Relaxed structures from a DFT study of SiI3OC(CH3)(CHC(CH3)(O)) adsorbed on Si-terminated PtSi(011) (axes b < a < c)

They can include metastable forms and reference structures, such as a clean host or a free molecule. Learned potentials proposed many of the starting structures, and made any amorphous part.

A slab (C5H7I3O2Pt48Si49), relaxed in rev-vdW-DF2 with the first 48 atoms held:
114
Lattice="13.2958 0 0 -5.9615 11.8844 0 0 0 27.5" pbc="T T F"
Si 6.135 1.099 6
Si 12.101 1.52 6
Si 1.321 4.07 6
Si 7.286 4.491 6
Si -3.494 7.041 6
Si 2.472 7.462 6
Si 4.988 10.012 6
Si -2.342 10.433 6
Pt 3.877 0.831 6.859
Pt 8.06 2.352 6.859
Pt -0.938 3.802 6.859
Pt 3.245 5.323 6.859
Pt 7.544 6.773 6.859
Pt -1.569 8.294 6.859
Pt 2.729 9.744 6.859
Pt 6.912 11.265 6.859
Pt 10.164 0.376 7.21
Pt 1.167 1.826 7.21
Pt 5.35 3.347 7.21
Pt 9.648 4.797 7.21
Pt 0.535 6.318 7.21
Pt 4.834 7.768 7.21
Pt -4.279 9.289 7.21
Pt 0.019 10.739 7.21
Si 7.906 0.108 8.069
Si 10.422 2.658 8.069
Si 3.091 3.079 8.069
Si 5.607 5.629 8.069
Si -1.723 6.051 8.069
Si 0.793 8.601 8.069
Si 6.758 9.022 8.069
Si -4.021 11.572 8.069
Si 4.608 0.151 9.099
Si 7.124 2.701 9.099
Si -0.206 3.122 9.099
Si 2.31 5.672 9.099
Si 8.275 6.093 9.099
Si -2.505 8.643 9.099
Si 3.461 9.065 9.099
Si 5.977 11.615 9.099
Pt 0.567 0.984 9.958
Pt 4.866 2.433 9.958
Pt 9.049 3.955 9.958
Pt 0.051 5.405 9.958
Pt 4.234 6.926 9.958
Pt 8.533 8.376 9.958
Pt -0.58 9.897 9.958
Pt 3.719 11.347 9.958
Pt 6.952 0.471 10.261
Pt 11.171 1.97 10.261
Pt 2.133 3.44 10.276
Pt 6.36 4.94 10.267
Pt -2.679 6.412 10.262
Pt 1.547 7.911 10.27
Pt 5.793 9.38 10.264
Pt -3.254 10.881 10.253
Si 7.786 10.57 11.04
Si 2.859 1.304 11.121
Si 8.939 1.641 11.117
Si -1.973 4.271 11.13
Si 4.129 4.609 11.124
Si 6.505 7.239 11.119
Si -0.686 7.581 11.114
Si 1.699 10.212 11.122
Si -0.451 1.238 12.283
Si 5.533 1.653 12.286
Si 8.057 4.194 12.289
Si 0.722 4.597 12.295
Si 3.243 7.153 12.298
Si 9.203 7.566 12.298
Si -1.591 10.137 12.277
Si 4.363 10.541 12.28
Pt 10.527 0.973 13.037
Pt 5.736 3.957 13.046
Pt 0.913 6.916 13.037
Pt -3.939 9.9 12.971
Pt 0.391 11.339 13.025
Pt 1.532 2.389 13.097
Pt 10.028 5.394 13.069
Pt 5.215 8.35 13.104
Pt 6.672 10.818 13.11
Pt 3.584 0.439 13.218
Pt 7.832 1.893 13.2
Pt -1.239 3.397 13.216
Pt 3.015 4.846 13.204
Pt 7.247 6.378 13.211
Pt -1.799 7.842 13.189
Pt 2.436 9.335 13.209
Si 1.306 0.104 14.092
Si 7.491 8.709 14.108
Si 0.149 9.072 14.132
Si 3.835 2.721 14.175
Si 9.769 3.124 14.175
Si -0.991 5.694 14.174
Si 4.951 6.098 14.159
Si 2.657 11.628 14.181
O 1.061 0.052 15.743
C 7.842 8.901 16.045
H 12.004 1.26 16.089
O -4.031 9.156 16.148
C 7.265 11.41 16.345
H 8.073 6.784 16.455
C 7.026 10.084 16.473
H 6.403 7.385 16.613
C 7.461 7.631 16.797
I -1.417 11.114 16.758
C 12.335 0.586 16.898
H 6.08 9.829 16.959
H 11.453 0.159 17.39
Si -2.955 9.29 17.361
I -1.669 7.178 17.477
H -0.402 1.201 17.622
H 7.597 7.762 17.882
I -3.959 9.794 19.554

A slab (C5H7I3O2Pt48Si49), relaxed in rev-vdW-DF2 with the first 48 atoms held:
114
Lattice="13.2958 0 0 -5.9615 11.8844 0 0 0 27.5" pbc="T T F"
Si 6.135 1.099 6
Si 12.101 1.52 6
Si 1.321 4.07 6
Si 7.286 4.491 6
Si -3.494 7.041 6
Si 2.472 7.462 6
Si 4.988 10.012 6
Si -2.342 10.433 6
Pt 3.877 0.831 6.859
Pt 8.06 2.352 6.859
Pt -0.938 3.802 6.859
Pt 3.245 5.323 6.859
Pt 7.544 6.773 6.859
Pt -1.569 8.294 6.859
Pt 2.729 9.744 6.859
Pt 6.912 11.265 6.859
Pt 10.164 0.376 7.21
Pt 1.167 1.826 7.21
Pt 5.35 3.347 7.21
Pt 9.648 4.797 7.21
Pt 0.535 6.318 7.21
Pt 4.834 7.768 7.21
Pt -4.279 9.289 7.21
Pt 0.019 10.739 7.21
Si 7.906 0.108 8.069
Si 10.422 2.658 8.069
Si 3.091 3.079 8.069
Si 5.607 5.629 8.069
Si -1.723 6.051 8.069
Si 0.793 8.601 8.069
Si 6.758 9.022 8.069
Si -4.021 11.572 8.069
Si 4.608 0.151 9.099
Si 7.124 2.701 9.099
Si -0.206 3.122 9.099
Si 2.31 5.672 9.099
Si 8.275 6.093 9.099
Si -2.505 8.643 9.099
Si 3.461 9.065 9.099
Si 5.977 11.615 9.099
Pt 0.567 0.984 9.958
Pt 4.866 2.433 9.958
Pt 9.049 3.955 9.958
Pt 0.051 5.405 9.958
Pt 4.234 6.926 9.958
Pt 8.533 8.376 9.958
Pt -0.58 9.897 9.958
Pt 3.719 11.347 9.958
Pt 6.938 0.46 10.271
Pt 11.189 1.966 10.262
Pt 2.135 3.443 10.267
Pt 6.356 4.941 10.261
Pt -2.684 6.411 10.272
Pt 1.549 7.912 10.268
Pt 5.803 9.386 10.258
Pt -3.272 10.881 10.266
Si 8.932 1.657 11.04
Si 2.837 1.3 11.13
Si -1.955 4.276 11.115
Si 4.123 4.61 11.121
Si 6.508 7.242 11.127
Si -0.69 7.58 11.098
Si 1.712 10.207 11.103
Si 7.792 10.551 11.127
Si -0.434 1.224 12.283
Si 5.499 1.634 12.282
Si 8.024 4.211 12.28
Si 0.716 4.626 12.289
Si 3.243 7.165 12.293
Si 9.181 7.582 12.29
Si -1.616 10.143 12.282
Si 4.392 10.546 12.293
Pt 10.511 0.981 13.001
Pt 1.533 2.431 13.05
Pt 5.71 3.948 13.038
Pt 0.916 6.931 13.049
Pt 5.221 8.374 13.044
Pt 7.815 1.906 13.104
Pt 10.004 5.367 13.078
Pt -3.92 9.895 13.055
Pt 0.377 11.315 13.095
Pt 3.567 0.432 13.223
Pt -1.229 3.41 13.208
Pt 3.011 4.871 13.203
Pt 7.239 6.37 13.222
Pt -1.813 7.814 13.181
Pt 2.445 9.365 13.214
Pt 6.685 10.825 13.215
Si 0.139 9.062 14.033
Si 9.805 3.086 14.083
Si 2.658 11.697 14.108
Si 1.285 0.182 14.184
Si 3.807 2.729 14.183
Si -0.991 5.681 14.178
Si 4.955 6.101 14.183
Si 7.477 8.665 14.182
O 9.593 2.992 15.741
H 7.308 4.373 15.965
C 8.768 0.001 16.06
H 10.798 0.72 16.208
C 8.405 2.571 16.317
H 4.699 10.83 16.265
C 8.05 1.273 16.434
O 1.954 10.817 16.556
C 4.229 11.772 16.589
I 3.45 7.701 16.71
C 7.569 3.705 16.805
H 7.06 1.096 16.861
I -0.444 8.764 16.9
H 6.643 3.354 17.278
H 8.142 4.307 17.528
Si 1.921 9.492 17.473
H 4.225 11.824 17.69
I 2.064 9.97 19.886

A slab (C5H7I3O2Pt48Si49), relaxed in rev-vdW-DF2 with the first 48 atoms held:
114
Lattice="13.2958 0 0 -5.9615 11.8844 0 0 0 27.5" pbc="T T F"
Si 6.135 1.099 6
Si 12.101 1.52 6
Si 1.321 4.07 6
Si 7.286 4.491 6
Si -3.494 7.041 6
Si 2.472 7.462 6
Si 4.988 10.012 6
Si -2.342 10.433 6
Pt 3.877 0.831 6.859
Pt 8.06 2.352 6.859
Pt -0.938 3.802 6.859
Pt 3.245 5.323 6.859
Pt 7.544 6.773 6.859
Pt -1.569 8.294 6.859
Pt 2.729 9.744 6.859
Pt 6.912 11.265 6.859
Pt 10.164 0.376 7.21
Pt 1.167 1.826 7.21
Pt 5.35 3.347 7.21
Pt 9.648 4.797 7.21
Pt 0.535 6.318 7.21
Pt 4.834 7.768 7.21
Pt -4.279 9.289 7.21
Pt 0.019 10.739 7.21
Si 7.906 0.108 8.069
Si 10.422 2.658 8.069
Si 3.091 3.079 8.069
Si 5.607 5.629 8.069
Si -1.723 6.051 8.069
Si 0.793 8.601 8.069
Si 6.758 9.022 8.069
Si -4.021 11.572 8.069
Si 4.608 0.151 9.099
Si 7.124 2.701 9.099
Si -0.206 3.122 9.099
Si 2.31 5.672 9.099
Si 8.275 6.093 9.099
Si -2.505 8.643 9.099
Si 3.461 9.065 9.099
Si 5.977 11.615 9.099
Pt 0.567 0.984 9.958
Pt 4.866 2.433 9.958
Pt 9.049 3.955 9.958
Pt 0.051 5.405 9.958
Pt 4.234 6.926 9.958
Pt 8.533 8.376 9.958
Pt -0.58 9.897 9.958
Pt 3.719 11.347 9.958
Pt 6.947 0.469 10.276
Pt 11.175 1.969 10.267
Pt 2.135 3.441 10.262
Pt 6.362 4.94 10.27
Pt -2.688 6.41 10.265
Pt 1.561 7.91 10.253
Pt 5.805 9.384 10.261
Pt -3.273 10.883 10.261
Si -0.695 7.599 11.039
Si 2.842 1.3 11.13
Si 8.944 1.638 11.124
Si -1.977 4.268 11.119
Si 4.128 4.61 11.114
Si 6.514 7.241 11.122
Si 1.712 10.217 11.122
Si 7.792 10.554 11.117
Si -0.425 1.223 12.289
Si 5.536 1.626 12.295
Si 8.057 4.182 12.298
Si 0.721 4.595 12.298
Si 3.223 7.165 12.277
Si 9.177 7.57 12.28
Si -1.599 10.151 12.283
Si 4.386 10.566 12.286
Pt 10.55 0.985 13.046
Pt 5.728 3.945 13.037
Pt 0.874 6.929 12.97
Pt 5.205 8.367 13.025
Pt -3.916 9.886 13.037
Pt 1.547 2.422 13.069
Pt 10.029 5.379 13.105
Pt -1.81 7.846 13.11
Pt 0.384 11.302 13.097
Pt 3.575 0.425 13.216
Pt 7.829 1.875 13.204
Pt -1.235 3.406 13.211
Pt 3.015 4.87 13.189
Pt 7.25 6.364 13.209
Pt 2.436 9.352 13.218
Pt 6.684 10.806 13.2
Si -0.991 5.738 14.108
Si 4.963 6.101 14.132
Si 0.158 9.017 14.093
Si 1.287 0.152 14.175
Si 3.823 2.722 14.174
Si 9.765 3.126 14.159
Si 7.472 8.657 14.181
Si 2.688 11.634 14.175
O -0.09 8.962 15.744
C -0.638 5.927 16.044
O 0.785 6.181 16.146
H -2.449 10.162 16.091
C -1.218 8.434 16.348
H -0.403 3.809 16.45
C -1.454 7.108 16.477
H -2.074 4.407 16.608
C -1.017 4.654 16.794
I 3.394 8.149 16.755
C -2.111 9.492 16.901
H -2.398 6.85 16.965
Si 1.862 6.319 17.357
H -2.99 9.063 17.399
I 3.158 4.212 17.468
H -1.552 10.112 17.62
H -0.883 4.783 17.879
I 0.861 6.815 19.553

A slab (C5H7I3O2Pt48Si49), relaxed in rev-vdW-DF2 with the first 48 atoms held:
114
Lattice="13.2958 0 0 -5.9615 11.8844 0 0 0 27.5" pbc="T T F"
Si 6.135 1.099 6
Si 12.101 1.52 6
Si 1.321 4.07 6
Si 7.286 4.491 6
Si -3.494 7.041 6
Si 2.472 7.462 6
Si 4.988 10.012 6
Si -2.342 10.433 6
Pt 3.877 0.831 6.859
Pt 8.06 2.352 6.859
Pt -0.938 3.802 6.859
Pt 3.245 5.323 6.859
Pt 7.544 6.773 6.859
Pt -1.569 8.294 6.859
Pt 2.729 9.744 6.859
Pt 6.912 11.265 6.859
Pt 10.164 0.376 7.21
Pt 1.167 1.826 7.21
Pt 5.35 3.347 7.21
Pt 9.648 4.797 7.21
Pt 0.535 6.318 7.21
Pt 4.834 7.768 7.21
Pt -4.279 9.289 7.21
Pt 0.019 10.739 7.21
Si 7.906 0.108 8.069
Si 10.422 2.658 8.069
Si 3.091 3.079 8.069
Si 5.607 5.629 8.069
Si -1.723 6.051 8.069
Si 0.793 8.601 8.069
Si 6.758 9.022 8.069
Si -4.021 11.572 8.069
Si 4.608 0.151 9.099
Si 7.124 2.701 9.099
Si -0.206 3.122 9.099
Si 2.31 5.672 9.099
Si 8.275 6.093 9.099
Si -2.505 8.643 9.099
Si 3.461 9.065 9.099
Si 5.977 11.615 9.099
Pt 0.567 0.984 9.958
Pt 4.866 2.433 9.958
Pt 9.049 3.955 9.958
Pt 0.051 5.405 9.958
Pt 4.234 6.926 9.958
Pt 8.533 8.376 9.958
Pt -0.58 9.897 9.958
Pt 3.719 11.347 9.958
Pt 6.955 0.467 10.262
Pt 11.174 1.967 10.262
Pt 2.125 3.454 10.252
Pt 6.363 4.929 10.279
Pt -2.676 6.409 10.265
Pt 1.547 7.909 10.267
Pt 5.803 9.386 10.267
Pt -3.271 10.866 10.269
Si 2.859 1.302 11.043
Si 8.943 1.636 11.13
Si -1.972 4.267 11.131
Si 4.126 4.622 11.104
Si 6.508 7.236 11.101
Si -0.683 7.575 11.129
Si 1.698 10.209 11.12
Si 7.779 10.572 11.091
Si -0.45 1.228 12.3
Si 5.556 1.632 12.277
Si 8.046 4.178 12.296
Si 0.711 4.618 12.285
Si 3.242 7.171 12.29
Si 9.221 7.552 12.277
Si -1.577 10.104 12.278
Si 4.378 10.565 12.293
Pt 1.555 2.409 12.987
Pt 0.911 6.918 13.049
Pt 0.389 11.332 13.04
Pt 3.59 0.415 13.109
Pt 10.531 0.986 13.057
Pt 5.696 3.909 13.103
Pt 10.027 5.387 13.06
Pt 5.21 8.384 13.059
Pt -3.921 9.867 13.069
Pt 7.836 1.9 13.223
Pt -1.232 3.399 13.217
Pt 3.024 4.884 13.181
Pt 7.222 6.34 13.19
Pt -1.789 7.836 13.221
Pt 2.425 9.33 13.202
Pt 6.706 10.843 13.207
Si 7.469 8.652 14.008
Si 1.361 0.192 14.103
Si 3.758 2.706 14.09
Si 9.782 3.138 14.187
Si -0.986 5.686 14.19
Si 4.945 6.116 14.181
Si 0.154 9.077 14.186
Si 2.645 11.617 14.169
O 3.663 2.491 15.756
C 1.441 0.376 16.065
H 2.333 4.848 16.088
H -3.342 10.42 16.215
H 3.564 0.04 16.272
C 2.447 2.733 16.393
C 1.47 1.811 16.506
O -5.791 11.714 16.523
C -3.336 11.453 16.595
I 7.709 8.262 16.785
I 4.443 10.683 16.769
C 2.331 4.123 16.924
H 0.551 2.145 16.993
Si 6.813 10.595 17.449
H 1.409 4.258 17.503
H 3.201 4.361 17.556
H -3.357 11.447 17.697
I 7.318 10.83 19.853
